Relaxed structures: F-43m TaRuSb(110) on Pm-3m KMnF3(110)

2 cells of TaRuSb(110) on 1 of KMnF3(110), with [001] along [1-10]; the film is strained by −4.4% and −4.4% in the plane and +4.3% along its normal. The learned potential PET-MAD placed the film on the substrate, for up to three pairs of terminations. DFT then relaxed up to 6 Å on each side of the interface, with the rest of the substrate held and the rest of the film rigid, and the same atoms of each slab alone.

The interface (42 F, 14 K, 14 Mn, 22 Ru, 22 Sb and 22 Ta atoms), relaxed in r2SCAN+rVV10:
136
Lattice="5.8731 0 0 0 8.3057 0 0 0 57.6" pbc="T T F"
F 4.467 0.002 6.74
F 4.467 4.152 6.74
K 3.185 2.078 7.787
K 3.185 6.231 7.787
Mn 5.867 0.002 7.976
F 0.249 2.079 7.968
Mn 5.866 4.155 7.975
F 0.251 6.231 7.969
F 1.649 0 9.063
F 1.646 4.153 9.064
F 4.539 0.001 9.463
F 4.539 4.154 9.464
Mn 2.94 0.001 10.663
K 0.039 2.078 10.713
F 2.9 2.078 10.679
Mn 2.939 4.154 10.663
K 0.041 6.23 10.713
F 2.899 6.232 10.679
F 1.468 0 12.06
F 4.405 0 12.06
F 1.468 4.153 12.06
F 4.405 4.153 12.06
Mn 0 0 13.528
F 0 2.076 13.528
K 2.937 2.076 13.528
Mn 0 4.153 13.528
F 0 6.229 13.528
K 2.937 6.229 13.528
F 1.468 0 14.996
F 4.405 0 14.996
F 1.468 4.153 14.996
F 4.405 4.153 14.996
Mn 2.937 0 16.465
K 0 2.076 16.465
F 2.937 2.076 16.465
Mn 2.937 4.153 16.465
K 0 6.229 16.465
F 2.937 6.229 16.465
F 1.468 0 17.933
F 4.405 0 17.933
F 1.468 4.153 17.933
F 4.405 4.153 17.933
Mn 0 0 19.401
F 0 2.076 19.401
K 2.937 2.076 19.401
Mn 0 4.153 19.401
F 0 6.229 19.401
K 2.937 6.229 19.401
F 1.468 0 20.87
F 4.405 0 20.87
F 1.468 4.153 20.87
F 4.405 4.153 20.87
F 2.874 2.075 22.301
K 5.852 2.074 22.314
Mn 2.93 4.151 22.333
F 2.875 6.226 22.301
K 5.852 6.227 22.314
Mn 2.93 8.303 22.334
F 4.51 4.149 23.667
F 4.508 8.302 23.664
F 1.532 4.149 23.932
F 1.534 8.3 23.928
K 2.876 2.071 25.02
F 5.791 2.069 25.048
K 2.876 6.223 25.021
F 5.79 6.226 25.048
Mn 5.823 4.148 25.318
Mn 5.823 8.301 25.317
F 3.867 4.145 26.264
F 3.867 8.299 26.264
Sb 0.859 4.141 28.031
Sb 0.859 8.293 28.033
Ta 3.882 4.141 28.299
Ta 3.883 8.294 28.299
Ru 2.503 2.064 28.442
Ru 2.503 6.217 28.442
Ta 1.148 2.063 30.498
Sb 4.033 2.063 30.542
Ru 5.537 4.14 30.499
Ta 1.148 6.217 30.498
Sb 4.033 6.217 30.542
Ru 5.537 8.293 30.5
Ru 2.607 2.063 32.767
Sb 1.062 4.14 32.764
Ta 4.08 4.14 32.757
Ru 2.607 6.216 32.767
Sb 1.062 8.293 32.765
Ta 4.08 8.292 32.757
Ta 1.129 2.063 35.02
Sb 3.992 2.063 35.017
Ru 5.537 4.139 35.018
Ta 1.129 6.216 35.02
Sb 3.992 6.215 35.017
Ru 5.537 8.292 35.018
Ru 2.6 2.063 37.283
Sb 1.056 4.139 37.283
Ta 4.066 4.139 37.285
Ru 2.6 6.216 37.283
Sb 1.056 8.292 37.283
Ta 4.066 8.292 37.285
Sb 3.992 2.063 39.548
Ru 5.537 4.139 39.548
Sb 3.992 6.215 39.548
Ru 5.537 8.292 39.548
Ta 1.129 2.063 39.551
Ta 1.129 6.216 39.551
Ru 2.6 2.063 41.813
Sb 1.056 4.139 41.813
Ta 4.066 4.139 41.816
Ru 2.6 6.216 41.813
Sb 1.056 8.292 41.813
Ta 4.066 8.292 41.816
Ta 1.129 2.063 44.081
Sb 3.992 2.063 44.078
Ru 5.537 4.139 44.078
Ta 1.129 6.216 44.081
Sb 3.992 6.215 44.078
Ru 5.537 8.292 44.078
Ru 2.597 2.063 46.316
Ta 4.063 4.139 46.311
Ru 2.597 6.216 46.316
Ta 4.063 8.292 46.311
Sb 1.052 4.14 46.353
Sb 1.052 8.293 46.353
Sb 4 2.065 48.536
Sb 4 6.217 48.536
Ru 5.512 4.141 48.586
Ru 5.512 8.293 48.586
Ta 1.122 2.064 48.651
Ta 1.122 6.217 48.651
Ru 2.597 2.066 50.722
Ta 4.045 4.139 50.714
Ru 2.597 6.219 50.722
Ta 4.045 8.292 50.714
Sb 0.951 4.14 51.081
Sb 0.951 8.293 51.081

The strained slab of F-43m TaRuSb(110) alone (22 Ru, 22 Sb and 22 Ta atoms), relaxed in r2SCAN+rVV10:
66
Lattice="5.8731 0 0 0 8.3057 0 0 0 38.4" pbc="T T F"
Sb 0.74 4.143 7.594
Sb 0.74 8.296 7.594
Ru 2.42 2.067 8.03
Ru 2.42 6.219 8.03
Ta 3.871 4.143 8.07
Ta 3.871 8.296 8.07
Ta 1.022 2.067 10.105
Ru 5.389 4.143 10.14
Ta 1.022 6.22 10.105
Ru 5.389 8.296 10.14
Sb 3.882 2.067 10.202
Sb 3.882 6.22 10.202
Ru 2.472 2.067 12.42
Sb 0.926 4.143 12.401
Ta 3.943 4.143 12.423
Ru 2.472 6.219 12.42
Sb 0.926 8.296 12.401
Ta 3.943 8.296 12.423
Ta 0.999 2.067 14.671
Sb 3.861 2.066 14.669
Ru 5.407 4.143 14.669
Ta 0.999 6.219 14.671
Sb 3.861 6.219 14.669
Ru 5.407 8.296 14.669
Ru 2.47 2.066 16.934
Sb 0.925 4.143 16.934
Ta 3.935 4.143 16.937
Ru 2.47 6.219 16.934
Sb 0.925 8.295 16.934
Ta 3.935 8.296 16.937
Ta 0.999 2.067 19.202
Sb 3.861 2.066 19.199
Ru 5.407 4.143 19.199
Ta 0.999 6.219 19.202
Sb 3.861 6.219 19.199
Ru 5.407 8.296 19.199
Ru 2.47 2.066 21.465
Sb 0.925 4.143 21.464
Ta 3.935 4.143 21.467
Ru 2.47 6.219 21.465
Sb 0.925 8.295 21.464
Ta 3.935 8.296 21.467
Ta 0.999 2.067 23.732
Sb 3.861 2.066 23.729
Ru 5.407 4.143 23.73
Ta 0.999 6.219 23.732
Sb 3.861 6.219 23.729
Ru 5.407 8.296 23.73
Ru 2.467 2.067 25.968
Sb 0.922 4.144 26.004
Ta 3.932 4.143 25.962
Ru 2.467 6.22 25.968
Sb 0.922 8.296 26.004
Ta 3.932 8.296 25.962
Sb 3.869 2.068 28.188
Ru 5.381 4.144 28.237
Sb 3.869 6.221 28.188
Ru 5.381 8.297 28.237
Ta 0.991 2.068 28.302
Ta 0.991 6.221 28.302
Ru 2.466 2.069 30.373
Ta 3.915 4.142 30.365
Ru 2.466 6.222 30.373
Ta 3.915 8.295 30.365
Sb 0.821 4.144 30.733
Sb 0.821 8.296 30.733
